Relaxed structures from a DFT study of these cases:
- a 2-atom Cu cluster on bare WC(0001), ending in W
- a single Cu adatom on bare WC(0001), ending in W
- a 3-atom Cu cluster on bare WC(0001), ending in W
- a 4-atom Cu cluster on bare WC(0001), ending in W
- a 5-atom Cu cluster on bare WC(0001), ending in W
- a 6-atom Cu cluster on bare WC(0001), ending in W

They can include metastable forms and reference structures, such as a clean host or a free molecule. Learned potentials proposed many of the starting structures, and made any amorphous part.

A clean slab (C36W48), relaxed in r2SCAN+rVV10 with the first 36 atoms held:
84
Lattice="10.0706 0 0 -5.0353 8.7213 0 0 0 27" pbc="T T F"
W 0 0 2
W 5.035 0 2
W 2.518 1.454 2
W 7.553 1.454 2
W 0 2.907 2
W 5.035 2.907 2
W -2.518 4.361 2
W 2.518 4.361 2
W 0 5.814 2
W 5.035 5.814 2
W -2.518 7.268 2
W 2.518 7.268 2
C 1.678 0 3.416
C 6.714 0 3.416
C -0.839 1.454 3.416
C 4.196 1.454 3.416
C 1.678 2.907 3.416
C 6.714 2.907 3.416
C -0.839 4.361 3.416
C 4.196 4.361 3.416
C -3.357 5.814 3.416
C 1.678 5.814 3.416
C -0.839 7.268 3.416
C 4.196 7.268 3.416
W 0 0 4.833
W 5.035 0 4.833
W 2.518 1.454 4.833
W 7.553 1.454 4.833
W 0 2.907 4.833
W 5.035 2.907 4.833
W -2.518 4.361 4.833
W 2.518 4.361 4.833
W 0 5.814 4.833
W 5.035 5.814 4.833
W -2.518 7.268 4.833
W 2.518 7.268 4.833
C 1.678 0 6.253
C 6.714 0 6.253
C -0.839 1.454 6.253
C 4.196 1.454 6.253
C 1.678 2.907 6.253
C 6.714 2.907 6.253
C -0.839 4.361 6.253
C 4.196 4.361 6.253
C -3.357 5.814 6.253
C 1.678 5.814 6.253
C -0.839 7.268 6.253
C 4.196 7.268 6.253
W 0 0 7.67
W 5.035 0 7.67
W 2.518 1.454 7.67
W 7.553 1.454 7.67
W 0 2.907 7.67
W 5.035 2.907 7.67
W -2.518 4.361 7.67
W 2.518 4.361 7.67
W 0 5.814 7.67
W 5.035 5.814 7.67
W -2.518 7.268 7.67
W 2.518 7.268 7.67
C 1.678 0 9.104
C 6.714 0 9.104
C -0.839 1.454 9.104
C 4.196 1.454 9.104
C 1.678 2.907 9.104
C 6.714 2.907 9.104
C -0.839 4.361 9.104
C 4.196 4.361 9.104
C -3.357 5.814 9.104
C 1.678 5.814 9.104
C -0.839 7.268 9.104
C 4.196 7.268 9.104
W 0 0 10.46
W 5.035 0 10.46
W 2.518 1.454 10.46
W 7.553 1.454 10.46
W 0 2.907 10.46
W 5.035 2.907 10.46
W -2.518 4.361 10.46
W 2.518 4.361 10.46
W 0 5.814 10.46
W 5.035 5.814 10.46
W -2.518 7.268 10.46
W 2.518 7.268 10.46

A slab (C36CuW48), relaxed in r2SCAN+rVV10 with the first 36 atoms held:
85
Lattice="10.0706 0 0 -5.0353 8.7213 0 0 0 27" pbc="T T F"
W 0 0 2
W 5.035 0 2
W 2.518 1.454 2
W 7.553 1.454 2
W 0 2.907 2
W 5.035 2.907 2
W -2.518 4.361 2
W 2.518 4.361 2
W 0 5.814 2
W 5.035 5.814 2
W -2.518 7.268 2
W 2.518 7.268 2
C 1.678 0 3.416
C 6.714 0 3.416
C -0.839 1.454 3.416
C 4.196 1.454 3.416
C 1.678 2.907 3.416
C 6.714 2.907 3.416
C -0.839 4.361 3.416
C 4.196 4.361 3.416
C -3.357 5.814 3.416
C 1.678 5.814 3.416
C -0.839 7.268 3.416
C 4.196 7.268 3.416
W 0 0 4.833
W 5.035 0 4.833
W 2.518 1.454 4.833
W 7.553 1.454 4.833
W 0 2.907 4.833
W 5.035 2.907 4.833
W -2.518 4.361 4.833
W 2.518 4.361 4.833
W 0 5.814 4.833
W 5.035 5.814 4.833
W -2.518 7.268 4.833
W 2.518 7.268 4.833
C 1.677 0 6.254
C -0.838 1.453 6.254
C 4.196 1.454 6.253
C 1.679 2.909 6.252
C 6.714 2.906 6.252
C -0.839 4.361 6.252
C 4.197 4.362 6.255
C 1.679 5.816 6.254
C 6.712 5.814 6.254
C -0.841 7.268 6.252
C 4.196 7.268 6.26
C 1.679 8.72 6.254
W 0 0 7.675
W 5.033 0 7.665
W 2.519 1.455 7.665
W 7.554 1.452 7.668
W 0.001 2.909 7.665
W 5.036 2.905 7.665
W -2.517 4.359 7.665
W 2.518 4.362 7.668
W -0.002 5.814 7.665
W 5.035 5.814 7.675
W -2.519 7.268 7.668
W 2.517 7.268 7.675
C 1.688 0.004 9.101
C 6.706 0.006 9.101
C -0.841 1.464 9.101
C 4.196 1.454 9.1
C 1.683 2.915 9.102
C 6.718 2.9 9.102
C -0.839 4.361 9.1
C 4.195 4.35 9.101
C -3.348 5.81 9.101
C 1.67 5.808 9.101
C -0.848 7.268 9.102
C 4.196 7.268 9.133
W 0.023 0.04 10.472
W 2.52 1.461 10.452
W 7.553 1.453 10.462
W 0.005 2.913 10.452
W 5.04 2.902 10.452
W 2.518 4.362 10.462
W 7.555 4.354 10.452
W -0.007 5.816 10.452
W 5.058 5.775 10.472
W -2.519 7.268 10.462
W 2.472 7.268 10.472
W -0.007 8.72 10.452
Cu 4.196 7.269 12.357

A slab (C36CuW48), relaxed in r2SCAN+rVV10 with the first 36 atoms held:
85
Lattice="10.0706 0 0 -5.0353 8.7213 0 0 0 27" pbc="T T F"
W 0 0 2
W 5.035 0 2
W 2.518 1.454 2
W 7.553 1.454 2
W 0 2.907 2
W 5.035 2.907 2
W -2.518 4.361 2
W 2.518 4.361 2
W 0 5.814 2
W 5.035 5.814 2
W -2.518 7.268 2
W 2.518 7.268 2
C 1.678 0 3.416
C 6.714 0 3.416
C -0.839 1.454 3.416
C 4.196 1.454 3.416
C 1.678 2.907 3.416
C 6.714 2.907 3.416
C -0.839 4.361 3.416
C 4.196 4.361 3.416
C -3.357 5.814 3.416
C 1.678 5.814 3.416
C -0.839 7.268 3.416
C 4.196 7.268 3.416
W 0 0 4.833
W 5.035 0 4.833
W 2.518 1.454 4.833
W 7.553 1.454 4.833
W 0 2.907 4.833
W 5.035 2.907 4.833
W -2.518 4.361 4.833
W 2.518 4.361 4.833
W 0 5.814 4.833
W 5.035 5.814 4.833
W -2.518 7.268 4.833
W 2.518 7.268 4.833
C 1.679 0 6.258
C 6.712 0 6.253
C 4.196 1.453 6.258
C 9.231 1.452 6.252
C 1.679 2.906 6.253
C 6.712 2.909 6.252
C -0.837 4.361 6.252
C 4.198 4.36 6.252
C -3.356 5.816 6.253
C 1.677 5.813 6.252
C -0.84 7.269 6.258
C 4.196 7.27 6.252
W 0 0 7.67
W 5.035 0 7.675
W 2.518 1.453 7.675
W 7.553 1.454 7.664
W -0.001 2.907 7.664
W 5.035 2.907 7.67
W -2.517 4.36 7.664
W 2.518 4.361 7.664
W 0 5.814 7.67
W 5.035 5.814 7.664
W -2.517 7.268 7.675
W 2.518 7.267 7.664
C 1.677 0 9.122
C 6.727 0 9.09
C 4.196 1.454 9.122
C 9.228 1.452 9.101
C 1.671 2.919 9.09
C 6.714 2.91 9.101
C -0.837 4.359 9.101
C 4.198 4.362 9.101
C 1.678 5.811 9.101
C 6.707 5.802 9.09
C -0.839 7.267 9.122
C 4.193 7.269 9.101
W 5.072 0 10.476
W 10.055 0 10.46
W 2.499 1.485 10.476
W 7.551 1.454 10.451
W 0.001 2.906 10.451
W 5.043 2.921 10.46
W -2.517 4.363 10.451
W 2.519 4.359 10.451
W 0.008 5.801 10.461
W 5.037 5.816 10.451
W -2.536 7.237 10.476
W 2.516 7.268 10.451
Cu 3.358 0 12.375

A clean slab (C36W48), relaxed in RPBE with the first 36 atoms held:
84
Lattice="10.0706 0 0 -5.0353 8.7213 0 0 0 27" pbc="T T F"
W 0 0 2
W 5.035 0 2
W 2.518 1.454 2
W 7.553 1.454 2
W 0 2.907 2
W 5.035 2.907 2
W -2.518 4.361 2
W 2.518 4.361 2
W 0 5.814 2
W 5.035 5.814 2
W -2.518 7.268 2
W 2.518 7.268 2
C 1.678 0 3.416
C 6.714 0 3.416
C -0.839 1.454 3.416
C 4.196 1.454 3.416
C 1.678 2.907 3.416
C 6.714 2.907 3.416
C -0.839 4.361 3.416
C 4.196 4.361 3.416
C -3.357 5.814 3.416
C 1.678 5.814 3.416
C -0.839 7.268 3.416
C 4.196 7.268 3.416
W 0 0 4.833
W 5.035 0 4.833
W 2.518 1.454 4.833
W 7.553 1.454 4.833
W 0 2.907 4.833
W 5.035 2.907 4.833
W -2.518 4.361 4.833
W 2.518 4.361 4.833
W 0 5.814 4.833
W 5.035 5.814 4.833
W -2.518 7.268 4.833
W 2.518 7.268 4.833
C 1.678 0 6.272
C 6.714 0 6.272
C -0.839 1.454 6.272
C 4.196 1.454 6.272
C 1.678 2.907 6.272
C 6.714 2.907 6.272
C -0.839 4.361 6.272
C 4.196 4.361 6.272
C -3.357 5.814 6.272
C 1.678 5.814 6.272
C -0.839 7.268 6.272
C 4.196 7.268 6.272
W 0 0 7.704
W 5.035 0 7.704
W 2.518 1.454 7.704
W 7.553 1.454 7.704
W 0 2.907 7.704
W 5.035 2.907 7.704
W -2.518 4.361 7.704
W 2.518 4.361 7.704
W 0 5.814 7.704
W 5.035 5.814 7.704
W -2.518 7.268 7.704
W 2.518 7.268 7.704
C 1.678 0 9.156
C 6.714 0 9.156
C -0.839 1.454 9.156
C 4.196 1.454 9.156
C 1.678 2.907 9.156
C 6.714 2.907 9.156
C -0.839 4.361 9.156
C 4.196 4.361 9.156
C -3.357 5.814 9.156
C 1.678 5.814 9.156
C -0.839 7.268 9.156
C 4.196 7.268 9.156
W 0 0 10.525
W 5.035 0 10.525
W 2.518 1.454 10.525
W 7.553 1.454 10.525
W 0 2.907 10.525
W 5.035 2.907 10.525
W -2.518 4.361 10.525
W 2.518 4.361 10.525
W 0 5.814 10.525
W 5.035 5.814 10.525
W -2.518 7.268 10.525
W 2.518 7.268 10.525

A slab (C36CuW48), relaxed in RPBE with the first 36 atoms held:
85
Lattice="10.0706 0 0 -5.0353 8.7213 0 0 0 27" pbc="T T F"
W 0 0 2
W 5.035 0 2
W 2.518 1.454 2
W 7.553 1.454 2
W 0 2.907 2
W 5.035 2.907 2
W -2.518 4.361 2
W 2.518 4.361 2
W 0 5.814 2
W 5.035 5.814 2
W -2.518 7.268 2
W 2.518 7.268 2
C 1.678 0 3.416
C 6.714 0 3.416
C -0.839 1.454 3.416
C 4.196 1.454 3.416
C 1.678 2.907 3.416
C 6.714 2.907 3.416
C -0.839 4.361 3.416
C 4.196 4.361 3.416
C -3.357 5.814 3.416
C 1.678 5.814 3.416
C -0.839 7.268 3.416
C 4.196 7.268 3.416
W 0 0 4.833
W 5.035 0 4.833
W 2.518 1.454 4.833
W 7.553 1.454 4.833
W 0 2.907 4.833
W 5.035 2.907 4.833
W -2.518 4.361 4.833
W 2.518 4.361 4.833
W 0 5.814 4.833
W 5.035 5.814 4.833
W -2.518 7.268 4.833
W 2.518 7.268 4.833
C 1.677 0.001 6.273
C -0.838 1.453 6.273
C 4.196 1.454 6.272
C 1.679 2.909 6.271
C 6.715 2.906 6.272
C -0.839 4.361 6.271
C 4.197 4.361 6.273
C 1.678 5.816 6.273
C 6.713 5.814 6.273
C -0.841 7.268 6.271
C 4.196 7.268 6.278
C 1.678 8.72 6.273
W 0 0 7.71
W 5.033 0 7.7
W 2.519 1.456 7.7
W 7.554 1.452 7.703
W 0.001 2.909 7.7
W 5.037 2.905 7.7
W -2.517 4.359 7.7
W 2.519 4.362 7.702
W -0.003 5.815 7.7
W 5.035 5.814 7.71
W -2.52 7.268 7.702
W 2.517 7.268 7.71
C 1.686 0.004 9.154
C 6.706 0.005 9.154
C -0.84 1.463 9.154
C 4.196 1.454 9.153
C 1.683 2.915 9.155
C 6.718 2.899 9.155
C -0.839 4.361 9.153
C 4.196 4.352 9.154
C -3.349 5.81 9.154
C 1.671 5.809 9.154
C -0.848 7.268 9.155
C 4.196 7.268 9.184
W 0.019 0.034 10.542
W 2.519 1.461 10.519
W 7.554 1.452 10.529
W 0.005 2.912 10.519
W 5.04 2.902 10.519
W 2.519 4.362 10.529
W 7.555 4.354 10.519
W -0.007 5.816 10.519
W 5.055 5.781 10.542
W -2.52 7.268 10.529
W 2.479 7.268 10.541
W -0.007 8.719 10.519
Cu 4.196 7.268 12.519

A clean slab (C36W48), relaxed in PBEsol with the first 36 atoms held:
84
Lattice="10.0706 0 0 -5.0353 8.7213 0 0 0 27" pbc="T T F"
W 0 0 2
W 5.035 0 2
W 2.518 1.454 2
W 7.553 1.454 2
W 0 2.907 2
W 5.035 2.907 2
W -2.518 4.361 2
W 2.518 4.361 2
W 0 5.814 2
W 5.035 5.814 2
W -2.518 7.268 2
W 2.518 7.268 2
C 1.678 0 3.416
C 6.714 0 3.416
C -0.839 1.454 3.416
C 4.196 1.454 3.416
C 1.678 2.907 3.416
C 6.714 2.907 3.416
C -0.839 4.361 3.416
C 4.196 4.361 3.416
C -3.357 5.814 3.416
C 1.678 5.814 3.416
C -0.839 7.268 3.416
C 4.196 7.268 3.416
W 0 0 4.833
W 5.035 0 4.833
W 2.518 1.454 4.833
W 7.553 1.454 4.833
W 0 2.907 4.833
W 5.035 2.907 4.833
W -2.518 4.361 4.833
W 2.518 4.361 4.833
W 0 5.814 4.833
W 5.035 5.814 4.833
W -2.518 7.268 4.833
W 2.518 7.268 4.833
C 1.678 0 6.247
C 6.714 0 6.247
C -0.839 1.454 6.247
C 4.196 1.454 6.247
C 1.678 2.907 6.247
C 6.714 2.907 6.247
C -0.839 4.361 6.247
C 4.196 4.361 6.247
C -3.357 5.814 6.247
C 1.678 5.814 6.247
C -0.839 7.268 6.247
C 4.196 7.268 6.247
W 0 0 7.66
W 5.035 0 7.66
W 2.518 1.454 7.66
W 7.553 1.454 7.66
W 0 2.907 7.66
W 5.035 2.907 7.66
W -2.518 4.361 7.66
W 2.518 4.361 7.66
W 0 5.814 7.66
W 5.035 5.814 7.66
W -2.518 7.268 7.66
W 2.518 7.268 7.66
C 1.678 0 9.091
C 6.714 0 9.091
C -0.839 1.454 9.091
C 4.196 1.454 9.091
C 1.678 2.907 9.091
C 6.714 2.907 9.091
C -0.839 4.361 9.091
C 4.196 4.361 9.091
C -3.357 5.814 9.091
C 1.678 5.814 9.091
C -0.839 7.268 9.091
C 4.196 7.268 9.091
W 0 0 10.437
W 5.035 0 10.437
W 2.518 1.454 10.437
W 7.553 1.454 10.437
W 0 2.907 10.437
W 5.035 2.907 10.437
W -2.518 4.361 10.437
W 2.518 4.361 10.437
W 0 5.814 10.437
W 5.035 5.814 10.437
W -2.518 7.268 10.437
W 2.518 7.268 10.437

A slab (C36CuW48), relaxed in PBEsol with the first 36 atoms held:
85
Lattice="10.0706 0 0 -5.0353 8.7213 0 0 0 27" pbc="T T F"
W 0 0 2
W 5.035 0 2
W 2.518 1.454 2
W 7.553 1.454 2
W 0 2.907 2
W 5.035 2.907 2
W -2.518 4.361 2
W 2.518 4.361 2
W 0 5.814 2
W 5.035 5.814 2
W -2.518 7.268 2
W 2.518 7.268 2
C 1.678 0 3.416
C 6.714 0 3.416
C -0.839 1.454 3.416
C 4.196 1.454 3.416
C 1.678 2.907 3.416
C 6.714 2.907 3.416
C -0.839 4.361 3.416
C 4.196 4.361 3.416
C -3.357 5.814 3.416
C 1.678 5.814 3.416
C -0.839 7.268 3.416
C 4.196 7.268 3.416
W 0 0 4.833
W 5.035 0 4.833
W 2.518 1.454 4.833
W 7.553 1.454 4.833
W 0 2.907 4.833
W 5.035 2.907 4.833
W -2.518 4.361 4.833
W 2.518 4.361 4.833
W 0 5.814 4.833
W 5.035 5.814 4.833
W -2.518 7.268 4.833
W 2.518 7.268 4.833
C 1.677 0.001 6.249
C -0.838 1.453 6.249
C 4.196 1.454 6.247
C 1.679 2.909 6.247
C 6.714 2.906 6.247
C -0.839 4.361 6.247
C 4.197 4.362 6.249
C 1.679 5.816 6.249
C 6.712 5.814 6.249
C -0.841 7.268 6.247
C 1.679 8.72 6.249
C 4.196 7.268 6.255
W 0 0.001 7.667
W 5.033 0 7.657
W 2.519 1.456 7.657
W 7.553 1.452 7.659
W 0.001 2.909 7.657
W 5.036 2.905 7.657
W -2.517 4.359 7.657
W 2.518 4.362 7.659
W -0.002 5.814 7.657
W 5.036 5.814 7.667
W -2.519 7.268 7.659
W 2.517 7.268 7.667
C 1.688 0.004 9.088
C 6.706 0.006 9.088
C -0.841 1.464 9.088
C 4.196 1.454 9.087
C 1.683 2.915 9.09
C 6.718 2.9 9.09
C -0.839 4.361 9.087
C 4.195 4.351 9.089
C -3.347 5.811 9.088
C 1.67 5.808 9.088
C -0.848 7.268 9.09
C 4.196 7.268 9.12
W 2.52 1.461 10.432
W 7.554 1.452 10.441
W 0.005 2.913 10.432
W 5.041 2.902 10.432
W 2.518 4.362 10.441
W 7.555 4.353 10.432
W -0.007 5.816 10.432
W -2.52 7.268 10.441
W -0.007 8.72 10.432
W 0.023 0.039 10.453
W 5.058 5.775 10.453
W 2.472 7.268 10.453
Cu 4.196 7.268 12.325

A slab (C36Cu2W48), relaxed in r2SCAN+rVV10 with the first 36 atoms held:
86
Lattice="10.0706 0 0 -5.0353 8.7213 0 0 0 27" pbc="T T F"
W 0 0 2
W 5.035 0 2
W 2.518 1.454 2
W 7.553 1.454 2
W 0 2.907 2
W 5.035 2.907 2
W -2.518 4.361 2
W 2.518 4.361 2
W 0 5.814 2
W 5.035 5.814 2
W -2.518 7.268 2
W 2.518 7.268 2
C 1.678 0 3.416
C 6.714 0 3.416
C -0.839 1.454 3.416
C 4.196 1.454 3.416
C 1.678 2.907 3.416
C 6.714 2.907 3.416
C -0.839 4.361 3.416
C 4.196 4.361 3.416
C -3.357 5.814 3.416
C 1.678 5.814 3.416
C -0.839 7.268 3.416
C 4.196 7.268 3.416
W 0 0 4.833
W 5.035 0 4.833
W 2.518 1.454 4.833
W 7.553 1.454 4.833
W 0 2.907 4.833
W 5.035 2.907 4.833
W -2.518 4.361 4.833
W 2.518 4.361 4.833
W 0 5.814 4.833
W 5.035 5.814 4.833
W -2.518 7.268 4.833
W 2.518 7.268 4.833
C 1.679 0.001 6.252
C -0.838 1.455 6.252
C 4.198 1.453 6.254
C 1.679 2.909 6.255
C 6.712 2.907 6.254
C -0.841 4.363 6.254
C 4.196 4.361 6.261
C 1.678 5.814 6.26
C 6.711 5.815 6.255
C -0.839 7.266 6.254
C 4.196 7.267 6.257
C 1.68 8.72 6.255
W 0.001 0.002 7.663
W 2.519 1.452 7.663
W 7.554 1.454 7.662
W -0.002 2.908 7.663
W 5.037 2.906 7.672
W 2.517 4.361 7.676
W 7.551 4.361 7.666
W -0.003 5.815 7.672
W 5.034 5.815 7.675
W -2.518 7.269 7.663
W 2.519 7.267 7.674
W 0.001 8.72 7.665
C 1.682 0.008 9.098
C 6.717 0.003 9.098
C 4.199 1.442 9.102
C -0.834 1.46 9.098
C 1.669 2.892 9.089
C 6.72 2.904 9.099
C -0.851 4.358 9.103
C 4.205 4.355 9.123
C -3.356 5.818 9.099
C 1.669 5.82 9.123
C -0.845 7.272 9.099
C 4.201 7.277 9.106
W 0.006 0.009 10.445
W 7.561 1.453 10.446
W -2.522 7.274 10.446
W 2.522 1.449 10.453
W -0.006 2.908 10.453
W 5.063 2.878 10.471
W 2.489 4.314 10.475
W 7.546 4.362 10.457
W -0.039 5.823 10.471
W 5.07 5.841 10.482
W 2.524 7.312 10.48
W 0.005 8.716 10.456
Cu 4.062 4.41 12.384
Cu 1.798 5.728 12.385

A slab (C36Cu2W48), relaxed in RPBE with the first 36 atoms held:
86
Lattice="10.0706 0 0 -5.0353 8.7213 0 0 0 27" pbc="T T F"
W 0 0 2
W 5.035 0 2
W 2.518 1.454 2
W 7.553 1.454 2
W 0 2.907 2
W 5.035 2.907 2
W -2.518 4.361 2
W 2.518 4.361 2
W 0 5.814 2
W 5.035 5.814 2
W -2.518 7.268 2
W 2.518 7.268 2
C 1.678 0 3.416
C 6.714 0 3.416
C -0.839 1.454 3.416
C 4.196 1.454 3.416
C 1.678 2.907 3.416
C 6.714 2.907 3.416
C -0.839 4.361 3.416
C 4.196 4.361 3.416
C -3.357 5.814 3.416
C 1.678 5.814 3.416
C -0.839 7.268 3.416
C 4.196 7.268 3.416
W 0 0 4.833
W 5.035 0 4.833
W 2.518 1.454 4.833
W 7.553 1.454 4.833
W 0 2.907 4.833
W 5.035 2.907 4.833
W -2.518 4.361 4.833
W 2.518 4.361 4.833
W 0 5.814 4.833
W 5.035 5.814 4.833
W -2.518 7.268 4.833
W 2.518 7.268 4.833
C 1.679 0.002 6.271
C -0.838 1.455 6.271
C 4.198 1.452 6.272
C 1.68 2.909 6.274
C 6.713 2.906 6.272
C -0.842 4.362 6.272
C 4.195 4.36 6.278
C 1.678 5.814 6.278
C 6.711 5.815 6.273
C -0.84 7.267 6.272
C 4.196 7.268 6.275
C 1.68 8.719 6.273
W 0.002 0.003 7.698
W 2.52 1.453 7.699
W 7.555 1.453 7.698
W -0.002 2.909 7.699
W 5.037 2.905 7.706
W 2.518 4.361 7.714
W 7.551 4.361 7.7
W -0.003 5.814 7.706
W 5.033 5.815 7.709
W -2.519 7.269 7.698
W 2.519 7.266 7.709
W 0.001 8.719 7.7
C 1.672 2.896 9.147
C 1.681 0.008 9.151
C 6.717 0 9.151
C 4.199 1.443 9.154
C -0.834 1.46 9.151
C 6.72 2.903 9.151
C -0.85 4.358 9.154
C 4.206 4.355 9.174
C -3.359 5.817 9.152
C 1.668 5.819 9.174
C -0.846 7.271 9.151
C 4.201 7.276 9.159
W 0.004 0.008 10.512
W 2.522 1.45 10.521
W 7.56 1.452 10.513
W -0.006 2.909 10.521
W 5.061 2.879 10.537
W 7.546 4.362 10.522
W -0.037 5.823 10.537
W 5.064 5.835 10.549
W -2.523 7.273 10.513
W 2.522 7.303 10.549
W 0.004 8.716 10.522
W 2.497 4.326 10.556
Cu 4.076 4.394 12.545
Cu 1.77 5.728 12.544

A slab (C36Cu2W48), relaxed in PBEsol with the first 36 atoms held:
86
Lattice="10.0706 0 0 -5.0353 8.7213 0 0 0 27" pbc="T T F"
W 0 0 2
W 5.035 0 2
W 2.518 1.454 2
W 7.553 1.454 2
W 0 2.907 2
W 5.035 2.907 2
W -2.518 4.361 2
W 2.518 4.361 2
W 0 5.814 2
W 5.035 5.814 2
W -2.518 7.268 2
W 2.518 7.268 2
C 1.678 0 3.416
C 6.714 0 3.416
C -0.839 1.454 3.416
C 4.196 1.454 3.416
C 1.678 2.907 3.416
C 6.714 2.907 3.416
C -0.839 4.361 3.416
C 4.196 4.361 3.416
C -3.357 5.814 3.416
C 1.678 5.814 3.416
C -0.839 7.268 3.416
C 4.196 7.268 3.416
W 0 0 4.833
W 5.035 0 4.833
W 2.518 1.454 4.833
W 7.553 1.454 4.833
W 0 2.907 4.833
W 5.035 2.907 4.833
W -2.518 4.361 4.833
W 2.518 4.361 4.833
W 0 5.814 4.833
W 5.035 5.814 4.833
W -2.518 7.268 4.833
W 2.518 7.268 4.833
C 1.679 0.001 6.246
C -0.838 1.455 6.246
C 4.198 1.453 6.248
C 1.679 2.909 6.248
C 6.712 2.907 6.248
C -0.841 4.362 6.247
C 6.711 5.815 6.248
C -0.839 7.266 6.248
C 4.196 7.267 6.25
C 1.68 8.72 6.248
C 4.196 4.36 6.254
C 1.678 5.814 6.254
W 0.001 0.003 7.655
W 2.519 1.452 7.655
W 7.554 1.454 7.654
W -0.002 2.908 7.655
W 5.037 2.905 7.664
W 2.517 4.36 7.667
W 7.552 4.361 7.657
W -0.003 5.815 7.664
W 5.034 5.815 7.666
W -2.518 7.269 7.655
W 2.519 7.267 7.666
W 0.001 8.72 7.657
C 1.681 0.007 9.086
C 6.716 0.003 9.085
C 4.198 1.443 9.09
C -0.835 1.459 9.085
C 1.669 2.891 9.077
C 6.72 2.905 9.086
C -0.849 4.357 9.09
C 4.205 4.356 9.108
C -3.356 5.817 9.085
C 1.67 5.819 9.108
C -0.845 7.272 9.086
C 4.2 7.276 9.093
W 0.004 0.008 10.425
W 2.521 1.448 10.433
W 7.559 1.453 10.427
W -0.006 2.908 10.433
W 7.547 4.362 10.436
W -2.521 7.273 10.427
W 0.005 8.717 10.436
W 5.062 2.88 10.453
W 2.491 4.315 10.457
W -0.036 5.823 10.453
W 5.069 5.84 10.46
W 2.523 7.31 10.46
Cu 4.061 4.417 12.358
Cu 1.798 5.726 12.359

A slab (C36Cu3W48), relaxed in r2SCAN+rVV10 with the first 36 atoms held:
87
Lattice="10.0706 0 0 -5.0353 8.7213 0 0 0 27" pbc="T T F"
W 0 0 2
W 5.035 0 2
W 2.518 1.454 2
W 7.553 1.454 2
W 0 2.907 2
W 5.035 2.907 2
W -2.518 4.361 2
W 2.518 4.361 2
W 0 5.814 2
W 5.035 5.814 2
W -2.518 7.268 2
W 2.518 7.268 2
C 1.678 0 3.416
C 6.714 0 3.416
C -0.839 1.454 3.416
C 4.196 1.454 3.416
C 1.678 2.907 3.416
C 6.714 2.907 3.416
C -0.839 4.361 3.416
C 4.196 4.361 3.416
C -3.357 5.814 3.416
C 1.678 5.814 3.416
C -0.839 7.268 3.416
C 4.196 7.268 3.416
W 0 0 4.833
W 5.035 0 4.833
W 2.518 1.454 4.833
W 7.553 1.454 4.833
W 0 2.907 4.833
W 5.035 2.907 4.833
W -2.518 4.361 4.833
W 2.518 4.361 4.833
W 0 5.814 4.833
W 5.035 5.814 4.833
W -2.518 7.268 4.833
W 2.518 7.268 4.833
C 1.678 0 6.253
C -0.838 1.452 6.253
C 4.197 1.455 6.253
C 1.679 2.909 6.253
C 6.713 2.908 6.253
C -0.841 4.361 6.253
C 4.197 4.362 6.257
C 1.679 5.814 6.253
C 6.712 5.814 6.257
C -0.841 7.268 6.253
C 4.197 7.267 6.257
C 1.679 8.72 6.253
W 0 0 7.67
W 5.035 0 7.663
W 2.518 1.454 7.664
W 7.553 1.454 7.664
W 0 2.907 7.663
W 5.035 2.907 7.67
W -2.517 4.361 7.67
W 2.517 4.361 7.67
W 0 5.814 7.664
W 5.035 5.815 7.676
W -2.517 7.268 7.67
W 2.518 7.268 7.67
C 1.681 0.005 9.101
C 6.712 0.001 9.099
C -0.838 1.456 9.099
C 4.197 1.452 9.099
C 1.676 2.907 9.099
C 6.717 2.903 9.101
C 4.189 4.349 9.11
C -0.837 4.359 9.099
C -3.343 5.814 9.11
C 1.673 5.815 9.101
C -0.838 7.27 9.099
C 4.189 7.28 9.11
W 5.036 0 10.448
W 2.514 1.448 10.449
W 7.55 1.459 10.449
W 0 2.907 10.448
W 0.006 5.815 10.449
W 0.003 0.035 10.47
W 5.038 2.872 10.469
W -2.489 4.342 10.47
W 2.486 4.346 10.469
W 5.035 5.814 10.5
W -2.489 7.288 10.47
W 2.487 7.284 10.47
Cu 4.304 4.549 12.459
Cu 6.497 5.814 12.46
Cu 4.305 7.08 12.46

A slab (C36Cu3W48), relaxed in r2SCAN+rVV10 with the first 36 atoms held:
87
Lattice="10.0706 0 0 -5.0353 8.7213 0 0 0 27" pbc="T T F"
W 0 0 2
W 5.035 0 2
W 2.518 1.454 2
W 7.553 1.454 2
W 0 2.907 2
W 5.035 2.907 2
W -2.518 4.361 2
W 2.518 4.361 2
W 0 5.814 2
W 5.035 5.814 2
W -2.518 7.268 2
W 2.518 7.268 2
C 1.678 0 3.416
C 6.714 0 3.416
C -0.839 1.454 3.416
C 4.196 1.454 3.416
C 1.678 2.907 3.416
C 6.714 2.907 3.416
C -0.839 4.361 3.416
C 4.196 4.361 3.416
C -3.357 5.814 3.416
C 1.678 5.814 3.416
C -0.839 7.268 3.416
C 4.196 7.268 3.416
W 0 0 4.833
W 5.035 0 4.833
W 2.518 1.454 4.833
W 7.553 1.454 4.833
W 0 2.907 4.833
W 5.035 2.907 4.833
W -2.518 4.361 4.833
W 2.518 4.361 4.833
W 0 5.814 4.833
W 5.035 5.814 4.833
W -2.518 7.268 4.833
W 2.518 7.268 4.833
C 1.677 0 6.253
C 6.714 0.001 6.257
C 4.197 1.454 6.253
C 9.23 1.454 6.257
C 1.677 2.908 6.253
C 6.714 2.906 6.257
C -0.84 4.36 6.253
C 4.197 4.359 6.253
C -3.356 5.813 6.253
C 1.679 5.816 6.253
C -0.839 7.269 6.253
C 4.196 7.268 6.253
W 0 0 7.67
W 5.035 0 7.67
W 2.518 1.454 7.664
W 7.553 1.454 7.676
W 0 2.907 7.67
W 5.035 2.907 7.67
W -2.518 4.361 7.67
W 2.518 4.361 7.663
W 0 5.814 7.664
W 5.035 5.814 7.664
W -2.518 7.268 7.663
W 2.518 7.268 7.67
C -0.826 1.454 9.11
C 4.191 1.454 9.101
C 1.68 2.909 9.099
C 6.707 2.919 9.11
C -0.837 4.366 9.101
C 4.194 4.361 9.099
C -3.356 5.816 9.099
C 1.679 5.813 9.099
C -0.841 7.267 9.099
C 4.199 7.263 9.101
C -3.356 8.72 9.099
C 1.672 8.71 9.11
W 2.523 1.454 10.45
W 2.518 4.361 10.448
W -0.003 5.809 10.45
W 5.032 5.819 10.45
W -2.518 7.268 10.448
W 7.553 1.453 10.5
W 0.03 2.926 10.469
W 5.004 2.924 10.47
W -2.516 4.396 10.47
W 2.519 7.233 10.47
W -5.006 8.703 10.47
W -0.032 8.705 10.47
Cu 6.82 0.197 12.463
Cu 9.007 1.463 12.463
Cu 6.82 2.719 12.462
